Relaxed point defects in CaMgGa4Te8 (P-4)

Each is one defect in a periodic cell, named by the atoms that it adds and removes. Nearby atoms may have rearranged, and its site needn't be the most stable one. Unless it was free, the lattice is the bulk crystal's, which may come from another functional.

One interstitial Ga atom (Ca4Ga17Mg4Te32, charge +1), relaxed in r2SCAN:
57
Lattice="-13.0083 0 0 0 -13.0083 0 -6.5042 -6.5042 11.4027" pbc="T T T"
Ca -6.536 -13.035 0.067
Ga -3.061 -9.872 0.059
Ga -9.993 -3.219 0.105
Ca -13.031 -12.961 0.722
Te -7.867 -8.198 1.035
Te -4.902 -4.976 1.342
Te -1.949 -2.07 1.646
Te -4.592 -11.304 1.656
Te -11.003 -10.948 1.744
Te -1.794 -8.262 1.707
Te -8.366 -1.865 1.675
Te -11.232 -4.838 1.771
Ga -6.413 -9.756 2.732
Ga -6.507 -3.401 2.707
Ga -12.975 -9.682 2.931
Ga -13.127 -3.423 2.938
Ga -8.675 -7.804 3.804
Te -4.973 -14.68 4.024
Te -8.047 -11.433 4.041
Te -11.623 -14.581 4.104
Te -14.505 -11.506 4.108
Te -4.997 -7.992 4.126
Te -14.634 -5.059 4.323
Te -8.017 -4.997 4.252
Te -11.603 -8.1 4.516
Ga -6.515 -13.075 5.457
Mg -3.28 -9.758 5.604
Mg -9.875 -3.273 5.636
Ga -13.079 -13.055 5.696
Mg -3.304 -16.284 5.76
Ga -6.468 -6.536 5.791
Mg -9.699 -9.85 5.857
Ga -13.133 -6.459 5.957
Te -7.985 -14.642 7.001
Te -5.073 -11.507 6.998
Te -14.597 -14.506 7.293
Te -11.476 -11.661 7.288
Te -14.663 -8.095 7.332
Te -7.995 -8.068 7.31
Te -11.441 -4.972 7.333
Te -5.007 -4.985 7.281
Ga -9.614 -13.199 8.442
Ga -16.445 -12.965 8.431
Ga -16.418 -6.586 8.649
Ga -9.691 -6.525 8.627
Te -8.294 -11.244 9.618
Te -10.974 -15.038 9.715
Te -17.84 -14.821 9.67
Te -15.167 -11.045 9.675
Te -14.857 -17.791 9.753
Te -11.262 -8.322 9.752
Te -8.082 -17.9 9.947
Te -18.015 -8.166 10.045
Ca -12.858 -12.799 10.329
Ga -16.242 -16.154 11.258
Ga -9.856 -9.929 11.295
Ca -6.542 -12.982 11.374

One interstitial Ga atom (Ca4Ga17Mg4Te32, charge +2, atomic moments summing to 0.7 μB), relaxed in r2SCAN:
57
Lattice="-13.0083 0 0 0 -13.0083 0 -6.5042 -6.5042 11.4027" pbc="T T T"
Ga -3.346 -9.757 0.055
Ga -3.172 -3.264 0.07
Ca -12.94 -6.507 0.259
Ca -6.579 -6.485 0.252
Te -8.046 -1.705 1.331
Te -11.42 -11.307 1.397
Te -4.725 -11.335 1.662
Te -8.425 -8.447 1.666
Te -1.841 -8.365 1.703
Te -4.662 -4.659 1.729
Te -11.08 -4.565 1.681
Te -1.788 -1.701 1.683
Ga -6.51 -9.808 2.825
Ga -13.012 -3.223 2.846
Ga -9.731 -13.045 2.901
Ga -13.067 -9.811 2.963
Ga -6.451 -3.193 2.965
Te -11.47 -8.061 4.118
Te -5.018 -8.048 4.092
Te -14.52 -4.968 4.121
Te -8.072 -4.922 4.131
Te -4.974 -14.459 4.23
Te -14.548 -11.548 4.228
Te -11.519 -14.648 4.432
Te -8.008 -11.383 4.415
Ga -13.033 -6.541 5.629
Ga -6.512 -6.477 5.606
Mg -3.289 -9.766 5.658
Mg -16.23 -3.235 5.671
Mg -9.68 -16.363 5.903
Ga -6.487 -13.078 5.858
Ga -13.027 -12.921 5.853
Mg -9.842 -9.651 5.854
Te -4.998 -4.962 7.124
Te -14.535 -8.067 7.155
Te -7.972 -7.991 7.214
Te -11.537 -5.061 7.239
Te -14.524 -14.546 7.258
Te -11.458 -11.451 7.337
Te -4.971 -11.463 7.257
Te -8.041 -14.552 7.355
Ga -16.279 -6.511 8.363
Ga -16.268 -13.022 8.542
Ga -9.752 -6.534 8.501
Ga -9.753 -12.999 8.662
Te -14.895 -17.636 9.572
Te -17.679 -8.349 9.619
Te -8.416 -17.603 9.696
Te -11.117 -8.431 9.723
Te -17.817 -14.776 9.782
Te -14.752 -11.25 9.78
Te -11.311 -14.744 9.885
Te -8.204 -11.256 9.889
Ca -12.825 -6.296 10.93
Ca -6.688 -6.645 11.027
Ga -16.304 -16.287 11.286
Ga -16.241 -9.722 11.288

Te in place of one Ca atom (Ca3Ga16Mg4Te33, charge -2), relaxed in r2SCAN:
56
Lattice="-13.0083 0 0 0 -13.0083 0 -6.5042 -6.5042 11.4027" pbc="T T T"
Ga -3.28 -3.309 0.088
Ga -9.764 -9.574 0.157
Ca -13.08 -6.448 0.316
Te -11.557 -12.973 0.432
Te -1.536 -1.714 1.145
Te -8.05 -8.06 1.468
Te -4.843 -4.883 1.545
Te -8.356 -1.741 1.545
Te -4.798 -11.273 1.606
Te -1.966 -8.361 1.686
Te -11.121 -4.621 1.676
Te -11.011 -10.846 2.138
Ga -6.611 -3.326 2.734
Ga -13.035 -3.089 2.737
Ga -6.48 -9.679 2.844
Ga -13.184 -9.683 3.039
Te -4.957 -14.635 3.986
Te -14.528 -4.86 4.095
Te -8.012 -11.428 4.159
Te -8.126 -4.975 4.171
Te -11.523 -14.515 4.253
Te -14.622 -11.499 4.299
Te -11.598 -7.968 4.288
Te -4.98 -8.028 4.26
Ga -6.445 -13.076 5.525
Mg -3.326 -3.29 5.64
Mg -9.835 -9.775 5.691
Ga -6.585 -6.482 5.69
Ga -13.06 -6.344 5.747
Mg -9.821 -3.268 5.716
Ga -13.067 -13.053 5.782
Mg -16.293 -9.741 5.821
Te -7.932 -14.625 7.076
Te -5.056 -11.552 7.151
Te -8.119 -8.047 7.167
Te -14.61 -7.897 7.215
Te -5.085 -4.916 7.196
Te -14.641 -14.588 7.283
Te -11.437 -11.606 7.299
Te -11.484 -4.948 7.33
Ga -9.578 -13.13 8.478
Ga -16.373 -13.019 8.54
Ga -16.447 -6.49 8.538
Ga -9.755 -6.537 8.625
Te -10.994 -15.014 9.649
Te -14.895 -11.145 9.628
Te -17.906 -8.43 9.554
Te -11.254 -8.445 9.714
Te -8.284 -11.309 9.815
Te -15.029 -17.693 9.853
Te -17.843 -14.718 9.931
Te -8.156 -18.133 10.091
Ca -12.854 -12.985 10.819
Ca -13.036 -6.52 11.205
Ga -16.361 -9.668 11.285
Ga -9.654 -16.494 11.381

Te in place of one Ca atom (Ca3Ga16Mg4Te33, charge +1, atomic moments summing to 0.6 μB), relaxed in r2SCAN:
56
Lattice="-13.0083 0 0 0 -13.0083 0 -6.5042 -6.5042 11.4027" pbc="T T T"
Ga -3.228 -9.838 0.036
Ca -0.025 -6.507 0.018
Ga -9.754 -3.263 0.088
Te -12.642 -0.299 0.367
Te -8.268 -8.223 1.544
Te -4.703 -4.739 1.594
Te -1.9 -1.816 1.591
Te -4.727 -11.246 1.669
Te -11.081 -11.086 1.657
Te -1.825 -8.315 1.656
Te -11.256 -4.698 1.683
Te -8.309 -1.768 1.677
Ga -13.054 -9.768 2.906
Ga -6.532 -9.725 2.861
Ga -6.488 -3.264 2.889
Ga -13.07 -3.236 2.934
Te -4.99 -7.995 4.123
Te -8.046 -4.978 4.147
Te -11.523 -14.514 4.177
Te -4.944 -14.534 4.156
Te -14.554 -11.522 4.159
Te -8.058 -11.451 4.169
Te -11.506 -8.084 4.213
Te -14.569 -4.97 4.227
Mg -3.267 -9.737 5.597
Mg -9.76 -3.244 5.64
Mg -16.275 -16.237 5.748
Ga -13.025 -12.997 5.721
Ga -6.5 -12.983 5.657
Ga -13.003 -6.496 5.726
Ga -6.528 -6.51 5.663
Mg -9.759 -9.769 5.761
Te -8.003 -14.562 7.161
Te -4.981 -11.42 7.162
Te -7.993 -8.051 7.219
Te -14.604 -8.021 7.21
Te -11.424 -4.98 7.219
Te -5.058 -4.934 7.197
Te -14.543 -14.505 7.258
Te -11.487 -11.514 7.26
Ga -16.294 -6.403 8.43
Ga -9.728 -13.068 8.476
Ga -16.294 -12.951 8.476
Ga -9.699 -6.518 8.518
Te -14.803 -17.682 9.706
Te -11.138 -14.925 9.717
Te -17.77 -14.769 9.687
Te -8.289 -11.223 9.704
Te -14.862 -11.118 9.735
Te -11.245 -8.306 9.692
Te -17.744 -8.287 9.787
Te -8.189 -17.81 9.874
Ca -12.958 -12.994 11.196
Ga -16.233 -16.147 11.289
Ga -9.818 -9.805 11.292
Ca -13.023 -6.502 11.367

Te in place of one Ca atom (Ca3Ga16Mg4Te33, charge -1, atomic moments summing to 0.6 μB), relaxed in r2SCAN:
56
Lattice="-13.0083 0 0 0 -13.0083 0 -6.5042 -6.5042 11.4027" pbc="T T T"
Ga -9.845 -9.671 0.119
Ca -13.061 -6.488 0.255
Te -11.797 -13.177 0.366
Te -1.585 -1.615 1.31
Te -8.313 -1.733 1.527
Te -4.818 -11.257 1.599
Te -1.957 -8.378 1.638
Te -8.256 -8.211 1.627
Te -11.148 -4.613 1.636
Te -4.641 -4.642 1.625
Te -11.084 -10.979 2.069
Ga -6.523 -3.201 2.798
Ga -13.008 -3.101 2.78
Ga -6.54 -9.763 2.895
Ga -13.216 -9.746 3
Te -4.946 -14.52 4.093
Te -14.526 -4.873 4.082
Te -8.063 -4.921 4.11
Te -11.498 -14.496 4.238
Te -8.029 -11.487 4.239
Te -11.621 -8.016 4.218
Te -5 -8.044 4.188
Te -14.653 -11.541 4.271
Ga -6.566 -6.477 5.634
Mg -3.304 -3.272 5.634
Mg -9.776 -16.251 5.691
Ga -6.465 -13.048 5.678
Mg -9.829 -9.754 5.66
Ga -13.043 -6.365 5.697
Ga -13.062 -13.047 5.771
Mg -3.287 -9.746 5.755
Te -8.102 -8.01 7.125
Te -7.98 -14.606 7.194
Te -11.462 -11.531 7.234
Te -4.979 -11.53 7.231
Te -14.587 -7.929 7.185
Te -5.07 -4.935 7.166
Te -14.598 -14.62 7.254
Te -11.483 -4.924 7.255
Ga -9.687 -13.059 8.486
Ga -16.427 -6.518 8.463
Ga -9.755 -6.488 8.538
Ga -16.28 -13.055 8.558
Te -17.798 -8.52 9.53
Te -11.222 -8.417 9.635
Te -11.171 -14.872 9.698
Te -14.74 -11.266 9.722
Te -8.242 -11.278 9.774
Te -15.045 -17.758 9.855
Te -17.822 -14.758 9.876
Te -8.253 -18.029 10.035
Ca -12.992 -6.525 11.185
Ga -9.775 -16.414 11.326
Ga -16.239 -9.751 11.28
Ga -9.686 -9.702 11.343
Ca -12.871 -13.008 11.357

Te in place of one Mg atom (Ca4Ga16Mg3Te33, charge +2), relaxed in r2SCAN:
56
Lattice="-13.0083 0 0 0 -13.0083 0 -6.5042 -6.5042 11.4027" pbc="T T T"
Ga -3.242 -9.765 0.017
Ca -6.501 -6.503 0.041
Ga -9.727 -3.242 0.001
Ca -12.987 -0.026 0.034
Te -8.345 -8.299 1.646
Te -1.765 -8.285 1.641
Te -11.193 -4.726 1.635
Te -8.293 -1.755 1.65
Te -1.826 -1.807 1.648
Te -11.151 -11.242 1.652
Te -4.699 -11.238 1.658
Te -4.677 -4.7 1.657
Ga -13.01 -9.824 2.835
Ga -6.487 -9.707 2.83
Ga -13.009 -3.263 2.873
Ga -6.486 -3.226 2.885
Te -11.485 -14.526 4.14
Te -7.993 -11.575 4.108
Te -11.486 -7.964 4.119
Te -14.533 -5.015 4.144
Te -8.037 -4.955 4.142
Te -4.965 -14.506 4.179
Te -14.562 -11.474 4.163
Te -4.965 -8.033 4.16
Ga -13.091 -13.082 5.631
Ga -6.434 -6.405 5.613
Mg -16.262 -9.753 5.71
Mg -16.24 -3.265 5.688
Mg -9.76 -3.24 5.663
Ga -6.456 -13.061 5.792
Te -9.716 -9.757 5.781
Ga -13.054 -6.463 5.761
Te -14.527 -14.574 7.234
Te -8.07 -14.545 7.238
Te -14.522 -8.052 7.238
Te -11.472 -4.954 7.207
Te -4.963 -4.952 7.221
Te -11.684 -11.57 7.317
Te -4.97 -11.467 7.253
Te -7.884 -7.889 7.306
Ga -16.243 -13.017 8.519
Ga -16.25 -6.499 8.505
Ga -9.79 -13.045 8.557
Ga -9.812 -6.471 8.56
Te -14.799 -17.676 9.717
Te -17.728 -14.819 9.738
Te -14.763 -11.201 9.743
Te -8.342 -11.174 9.687
Te -11.239 -8.35 9.7
Te -8.287 -17.731 9.775
Te -11.251 -14.86 9.78
Te -17.703 -8.314 9.751
Ca -6.516 -12.966 11.327
Ca -13.003 -6.498 11.331
Ga -16.269 -16.264 11.372
Ga -9.769 -9.748 11.388

Te in place of one Mg atom (Ca4Ga16Mg3Te33, charge +1, atomic moments summing to 0.6 μB), relaxed in r2SCAN:
56
Lattice="-13.0083 0 0 0 -13.0083 0 -6.5042 -6.5042 11.4027" pbc="T T T"
Ga -9.79 -9.757 0.023
Ga -3.295 -9.772 0.045
Ca -6.541 -6.51 0.021
Ca -13.035 -6.472 0.057
Te -11.16 -4.684 1.635
Te -4.698 -4.698 1.602
Te -1.821 -1.784 1.566
Te -8.259 -1.726 1.623
Te -4.752 -11.251 1.678
Te -11.199 -11.235 1.675
Te -8.366 -8.283 1.689
Te -1.829 -8.315 1.664
Ga -13.03 -3.247 2.829
Ga -13.015 -9.763 2.906
Ga -6.493 -9.675 2.859
Ga -6.48 -3.224 2.866
Te -11.524 -14.529 4.13
Te -7.975 -11.582 4.143
Te -11.506 -7.959 4.112
Te -14.571 -4.963 4.104
Te -8.019 -4.952 4.134
Te -4.946 -14.52 4.163
Te -14.585 -11.468 4.18
Te -4.957 -8.015 4.186
Ga -13.129 -13.094 5.636
Ga -13.057 -6.482 5.629
Ga -6.411 -6.36 5.646
Mg -9.782 -3.248 5.629
Mg -16.263 -9.753 5.74
Mg -16.227 -3.241 5.661
Ga -6.446 -13.098 5.776
Te -9.39 -10.043 6.076
Te -11.493 -4.971 7.141
Te -14.564 -14.583 7.242
Te -8.077 -14.584 7.219
Te -14.531 -7.996 7.203
Te -4.929 -4.876 7.213
Te -11.661 -11.645 7.286
Te -4.991 -11.485 7.252
Te -7.757 -7.804 7.385
Ga -16.266 -13.018 8.536
Ga -9.791 -6.465 8.474
Ga -16.238 -6.45 8.491
Ga -9.823 -13.108 8.556
Te -11.21 -8.367 9.616
Te -8.342 -11.262 9.721
Te -14.769 -11.186 9.721
Te -17.668 -8.297 9.731
Te -8.354 -17.71 9.785
Te -14.805 -17.648 9.762
Te -11.295 -14.891 9.796
Te -17.752 -14.784 9.806
Ga -9.771 -9.754 11.338
Ca -12.965 -6.514 11.258
Ga -16.209 -9.717 11.389
Ca -6.481 -6.498 11.356

Te in place of one Ga atom (Ca4Ga15Mg4Te33, charge +1), relaxed in r2SCAN:
56
Lattice="-13.0083 0 0 0 -13.0083 0 -6.5042 -6.5042 11.4027" pbc="T T T"
Ca -0.002 -6.486 0.002
Ga -3.249 -3.256 0.005
Ga -9.772 -3.25 0.01
Te -4.736 -11.181 1.638
Te -1.797 -8.303 1.635
Te -4.69 -4.723 1.645
Te -8.313 -1.793 1.642
Te -1.793 -1.799 1.643
Te -11.187 -4.727 1.663
Te -11.298 -11.37 1.917
Te -8.269 -8.069 1.945
Ga -13.01 -3.264 2.899
Ga -6.499 -3.256 2.884
Ga -13.098 -9.749 3.005
Ga -6.434 -9.694 2.993
Te -11.494 -14.548 4.208
Te -4.978 -14.531 4.166
Te -14.6 -11.529 4.207
Te -8.018 -11.429 4.181
Te -11.509 -8.035 4.202
Te -4.889 -7.967 4.217
Te -14.55 -4.983 4.184
Te -8.025 -4.989 4.19
Ga -13.009 -12.997 5.717
Ga -6.509 -12.997 5.666
Mg -3.257 -9.764 5.704
Mg -9.757 -9.743 5.723
Ga -13.029 -6.499 5.706
Ga -6.501 -6.513 5.715
Mg -9.749 -3.26 5.705
Mg -3.255 -3.251 5.678
Te -14.557 -14.519 7.212
Te -8.009 -14.523 7.205
Te -11.471 -11.479 7.221
Te -5.037 -11.429 7.187
Te -14.481 -8.128 7.199
Te -8.02 -8.036 7.234
Te -11.468 -4.983 7.207
Te -4.952 -5 7.207
Ga -16.291 -12.948 8.407
Ga -16.244 -6.605 8.394
Ga -9.751 -13.008 8.513
Ga -9.749 -6.506 8.515
Te -14.614 -17.783 9.413
Te -17.886 -14.788 9.516
Te -8.3 -17.672 9.737
Te -11.226 -14.811 9.754
Te -14.848 -11.22 9.755
Te -8.296 -11.196 9.753
Te -17.717 -8.288 9.773
Te -11.21 -8.305 9.77
Ca -6.534 -19.496 11.386
Te -16.222 -16.282 11.399
Ga -9.766 -16.253 11.398
Ca -13.012 -12.992 11.391
Ca -13.018 -6.499 11.387

Ca in place of one Te atom (Ca5Ga16Mg4Te31, charge +2), relaxed in r2SCAN:
56
Lattice="-13.0083 0 0 0 -13.0083 0 -6.5042 -6.5042 11.4027" pbc="T T T"
Ca -13.203 -6.1 0.426
Ga -10.536 -9.348 0.595
Te -5.205 -10.981 1.092
Te -7.753 -1.833 1.067
Te -1.244 -2.223 1.166
Ca -10.106 -12.906 1.548
Te -4.624 -4.982 1.473
Te -8.489 -8.048 1.744
Te -1.776 -8.365 1.754
Te -10.819 -4.741 1.79
Ca -2.924 -12.826 1.905
Ga -12.496 -9.566 2.453
Ga -6.286 -3.336 2.691
Ga -6.702 -9.632 2.825
Ga -12.778 -3.415 2.954
Te -4.789 -14.562 4
Te -8.158 -11.467 4.065
Te -14.16 -11.285 4.076
Te -4.953 -8.092 4.097
Te -7.867 -4.899 4.109
Te -11.411 -14.55 4.216
Te -14.4 -5.013 4.242
Te -11.389 -7.95 4.303
Ga -6.459 -13.025 5.464
Mg -16.124 -9.696 5.646
Ga -6.367 -6.449 5.647
Ga -12.996 -13 5.74
Mg -16.16 -3.282 5.699
Mg -9.634 -3.307 5.686
Mg -9.691 -9.678 5.819
Ga -12.955 -6.529 5.883
Te -7.859 -14.605 7.035
Te -4.942 -11.471 6.974
Te -11.402 -11.521 7.226
Te -7.804 -8.011 7.206
Te -4.992 -4.838 7.219
Te -14.573 -14.53 7.287
Te -11.304 -5.055 7.407
Te -14.624 -7.835 7.504
Ga -9.556 -13.059 8.325
Ga -16.451 -13.029 8.523
Ga -9.467 -6.603 8.679
Ga -16.532 -6.355 8.785
Te -8.111 -11.267 9.516
Te -10.976 -14.84 9.587
Te -14.935 -11.181 9.585
Te -11.02 -8.443 9.734
Te -18.115 -14.533 9.962
Ca -13.034 -6.275 10.208
Te -17.919 -7.955 10.348
Te -8.125 -18.177 10.477
Te -15.504 -17.585 10.541
Ca -13.102 -13.167 11.08
Ga -9.606 -16.208 11.317
Ga -9.643 -10.053 11.264
Ga -16.248 -9.734 11.322

Ca in place of one Te atom (Ca5Ga16Mg4Te31, charge +4), loosely relaxed in r2SCAN:
56
Lattice="-13.0083 0 0 0 -13.0083 0 -6.5042 -6.5042 11.4027" pbc="T T T"
Ga -3.338 -9.638 0.119
Ga -9.701 -9.643 0.168
Ca -13.044 -6.548 0.321
Ca -13.016 -13.013 0.446
Te -4.817 -4.752 1.358
Te -8.377 -1.63 1.422
Te -4.826 -11.255 1.575
Te -11.098 -4.654 1.65
Te -1.889 -1.941 1.724
Te -8.261 -8.178 1.785
Te -11.253 -10.994 1.86
Te -2.128 -8.142 1.875
Ga -6.577 -3.184 2.55
Ga -6.509 -9.757 2.889
Ga -12.983 -3.314 2.922
Ga -13.237 -9.542 2.989
Te -5.03 -14.54 3.902
Te -8.013 -4.951 3.957
Te -11.534 -14.504 4.157
Te -14.57 -11.495 4.204
Te -11.566 -7.935 4.247
Te -14.528 -4.982 4.241
Te -7.91 -11.173 4.679
Mg -10.624 -10.606 4.658
Te -5.176 -8.261 4.781
Ga -5.931 -5.847 5.171
Mg -3.195 -16.084 5.543
Ga -6.529 -13.264 5.577
Mg -9.697 -3.191 5.564
Ga -13.096 -13.092 5.769
Ga -13.022 -6.432 5.84
Mg -15.953 -9.812 5.95
Te -4.764 -11.83 7.001
Te -7.968 -14.686 7.207
Te -11.487 -11.538 7.16
Te -11.468 -4.771 7.219
Te -4.971 -4.647 7.194
Te -14.511 -14.659 7.315
Ca -6.8 -9.598 7.373
Te -14.51 -7.869 7.464
Ga -9.709 -13.087 8.378
Ga -16.359 -6.304 8.516
Ga -16.238 -13.162 8.651
Ga -9.97 -5.962 8.937
Te -10.826 -8.323 9.388
Te -14.933 -11.083 9.594
Te -11.171 -14.812 9.708
Te -8.18 -11.332 9.712
Te -17.961 -8.107 9.696
Te -14.881 -17.637 9.883
Te -8.142 -17.585 10.04
Te -17.786 -14.813 9.954
Ca -12.937 -6.646 11.023
Ca -13.172 -13.038 11.114
Ga -9.665 -9.802 11.301
Ga -16.386 -9.667 11.272

Ca in place of one Te atom (Ca5Ga16Mg4Te31, charge +3, atomic moments summing to 0.6 μB), relaxed in r2SCAN:
56
Lattice="-13.0083 0 0 0 -13.0083 0 -6.5042 -6.5042 11.4027" pbc="T T T"
Ca -0.26 -6.049 0.433
Ga -10.641 -9.333 0.646
Te -1.135 -2.27 1.025
Te -5.192 -11.01 1.103
Te -7.739 -1.844 1.08
Te -4.581 -4.992 1.432
Te -8.445 -8.084 1.606
Ca -2.885 -12.879 1.834
Te -1.801 -8.359 1.76
Te -10.809 -4.793 1.797
Ca -9.99 -12.886 1.877
Ga -12.547 -9.544 2.505
Ga -6.264 -3.373 2.665
Ga -6.678 -9.615 2.807
Ga -12.74 -3.427 2.934
Te -4.773 -14.585 3.963
Te -8.115 -11.415 4.126
Te -14.175 -11.314 4.066
Te -4.936 -8.074 4.081
Te -7.866 -4.942 4.064
Te -14.414 -4.997 4.203
Te -11.431 -14.588 4.279
Te -11.393 -7.956 4.331
Ga -6.42 -13.046 5.456
Mg -16.132 -9.708 5.624
Ga -6.378 -6.464 5.627
Mg -9.606 -3.351 5.682
Mg -16.16 -3.266 5.693
Ga -13.025 -13.003 5.771
Mg -9.708 -9.672 5.888
Ga -12.959 -6.487 5.867
Te -7.822 -14.641 7.006
Te -4.939 -11.474 6.962
Te -7.783 -8.007 7.228
Te -5.051 -4.788 7.197
Te -14.591 -14.533 7.327
Te -11.407 -11.555 7.255
Te -11.314 -5.036 7.408
Te -14.652 -7.8 7.498
Ga -9.533 -13.11 8.291
Ga -16.474 -13.022 8.535
Ga -9.469 -6.588 8.66
Ga -16.577 -6.309 8.689
Te -8.102 -11.279 9.437
Te -10.95 -14.87 9.578
Te -14.993 -11.111 9.552
Te -11.03 -8.417 9.724
Te -18.144 -14.508 9.988
Ca -13.054 -6.248 10.203
Te -8.109 -18.177 10.452
Te -17.871 -7.771 10.581
Te -15.648 -17.695 10.665
Ca -13.074 -13.102 10.955
Ga -9.645 -10.078 11.172
Ga -9.602 -16.231 11.323
Ga -16.256 -9.739 11.375

Ca in place of one Ga atom (Ca5Ga15Mg4Te32, charge -1), relaxed in r2SCAN:
56
Lattice="-13.0083 0 0 0 -13.0083 0 -6.5042 -6.5042 11.4027" pbc="T T T"
Ca -6.528 -13.007 0.02
Ca -9.77 -9.748 0
Ca -13.007 -6.464 0.018
Ga -3.263 -3.254 0.005
Ga -9.769 -3.247 0.113
Te -4.677 -11.169 1.571
Te -1.803 -8.346 1.567
Te -4.713 -4.698 1.648
Te -1.776 -1.831 1.631
Te -11.188 -4.749 1.749
Te -8.307 -1.772 1.739
Te -11.351 -11.456 1.896
Te -8.144 -8.07 1.882
Ga -13.139 -9.9 2.91
Ga -6.356 -9.613 2.909
Ga -13.053 -3.311 2.961
Ga -6.459 -3.214 2.961
Te -7.922 -11.408 4.085
Te -11.593 -8.092 4.085
Te -14.7 -11.565 4.21
Te -4.813 -7.933 4.214
Te -11.564 -14.608 4.278
Te -4.906 -14.53 4.256
Te -14.615 -4.988 4.267
Te -7.964 -4.911 4.281
Mg -9.752 -9.749 5.529
Mg -9.758 -16.26 5.71
Ga -13.07 -12.984 5.719
Ga -6.485 -12.944 5.672
Mg -16.257 -9.75 5.699
Ga -13.035 -6.566 5.682
Ga -6.453 -6.52 5.726
Mg -16.259 -16.258 5.882
Te -8.09 -14.455 7.125
Te -11.483 -11.411 7.134
Te -11.424 -5.055 7.127
Te -5.067 -11.311 7.181
Te -14.444 -8.199 7.198
Te -8.018 -8.109 7.155
Te -14.591 -14.421 7.319
Te -4.913 -5.088 7.314
Ga -9.797 -12.962 8.443
Ga -9.719 -6.555 8.443
Ga -16.401 -12.863 8.483
Ga -16.13 -6.652 8.494
Te -14.595 -17.854 9.498
Te -17.955 -14.642 9.507
Te -8.284 -17.692 9.64
Te -11.244 -14.808 9.664
Te -14.86 -11.178 9.824
Te -8.332 -11.207 9.757
Te -17.693 -8.321 9.836
Te -11.199 -8.284 9.779
Ga -9.753 -16.253 11.288
Ca -6.538 -19.486 11.372
Ca -12.993 -13 11.366

Mg in place of one Te atom (Ca4Ga16Mg5Te31, charge -2), loosely relaxed in r2SCAN:
56
Lattice="-13.0083 0 0 0 -13.0083 0 -6.5042 -6.5042 11.4027" pbc="T T T"
Ca -0.224 -12.916 0.002
Ga -3.488 -3.249 0.238
Ca -6.584 -12.978 0.625
Te -11.362 -4.854 1.428
Te -11.214 -11.16 1.494
Te -8.215 -8.208 1.491
Te -4.543 -11.017 1.586
Te -8.515 -2.05 1.589
Te -1.757 -8.115 1.782
Te -1.792 -1.86 1.76
Te -4.737 -4.912 1.865
Ga -6.401 -9.629 2.837
Ga -12.899 -9.662 2.866
Ga -12.924 -3.319 2.906
Ga -6.722 -3.486 2.96
Te -8.027 -11.543 3.764
Te -5.14 -14.595 4.008
Te -14.447 -11.437 4.109
Te -11.393 -14.62 4.249
Te -11.338 -8.065 4.229
Te -5.102 -7.974 4.321
Te -14.373 -5.005 4.269
Te -8.151 -5.053 4.459
Ga -6.604 -12.95 5.468
Mg -3.233 -9.665 5.512
Mg -3.197 -3.21 5.501
Ga -12.973 -13.017 5.64
Mg -9.484 -9.809 5.729
Ga -12.829 -6.529 5.813
Mg -9.785 -16.354 5.966
Ga -6.772 -6.655 6.313
Te -5.056 -11.421 6.998
Te -14.569 -14.514 7.111
Te -11.517 -11.398 7.105
Te -4.797 -4.819 7.086
Te -8.023 -14.369 7.199
Te -14.531 -8.051 7.171
Te -11.247 -5.268 7.459
Mg -7.492 -8.969 7.713
Ga -16.355 -13.001 8.329
Ga -9.789 -12.836 8.433
Ga -16.222 -6.396 8.377
Ga -9.371 -7.064 8.643
Te -14.957 -11.13 9.529
Te -17.897 -8.158 9.633
Te -8.241 -17.494 9.717
Te -17.659 -14.833 9.67
Te -11.149 -14.656 9.76
Te -8.42 -11.005 9.83
Te -14.673 -17.869 9.878
Te -11.496 -8.3 10.16
Ca -6.662 -13.124 11.102
Ca -13.043 -12.787 11.216
Ga -16.487 -9.833 11.214
Ga -16.147 -16.245 11.306
Ga -9.575 -16.066 11.385

Ga in place of one Te atom (Ca4Ga17Mg4Te31, charge +1), relaxed in r2SCAN:
56
Lattice="-13.0083 0 0 0 -13.0083 0 -6.5042 -6.5042 11.4027" pbc="T T T"
Ga -9.893 -3.192 0.032
Ca -6.754 -6.529 0.105
Ga -3.197 -9.775 0.181
Ca -12.877 -12.751 0.984
Te -8.589 -8.585 1.549
Te -4.701 -4.775 1.525
Ga -10.851 -10.238 1.564
Te -11.27 -4.771 1.634
Te -1.885 -1.91 1.592
Te -8.26 -1.809 1.594
Te -4.768 -11.255 1.729
Te -1.651 -8.262 1.75
Ga -6.458 -3.29 2.82
Ga -6.652 -9.85 2.933
Ga -13.109 -3.345 2.868
Ga -12.787 -9.585 3.086
Te -11.517 -14.519 3.985
Te -14.35 -11.492 3.995
Te -5.083 -8.037 4.005
Te -8.036 -5.043 4.026
Te -5.026 -14.55 4.179
Te -8.24 -11.469 4.266
Te -14.55 -4.984 4.33
Te -11.383 -7.929 4.503
Mg -3.282 -9.777 5.404
Mg -9.732 -3.279 5.502
Ga -12.958 -13.045 5.642
Ga -6.523 -6.503 5.622
Mg -3.292 -16.24 5.748
Ga -6.619 -13.068 5.68
Ga -13.023 -6.424 5.933
Mg -9.742 -9.732 6.031
Te -4.996 -11.424 7.042
Te -8.109 -14.64 7.199
Te -14.526 -14.488 7.168
Te -14.639 -8.166 7.166
Te -5.01 -5.017 7.161
Te -11.542 -11.57 7.286
Te -7.88 -8.002 7.296
Te -11.291 -4.885 7.305
Ga -16.282 -12.918 8.369
Ga -9.811 -13.12 8.546
Ga -16.365 -6.63 8.451
Ga -9.558 -6.449 8.618
Te -14.604 -17.835 9.294
Te -17.703 -14.844 9.523
Te -8.29 -11.249 9.616
Te -11.16 -8.295 9.635
Te -14.94 -11.138 9.774
Te -11.219 -14.813 10.009
Te -8.126 -17.823 10.157
Te -17.891 -7.96 10.153
Ga -16.236 -16.62 10.819
Ca -6.478 -13.062 11.245
Ga -9.773 -9.829 11.262
Ca -12.98 -6.518 11.297
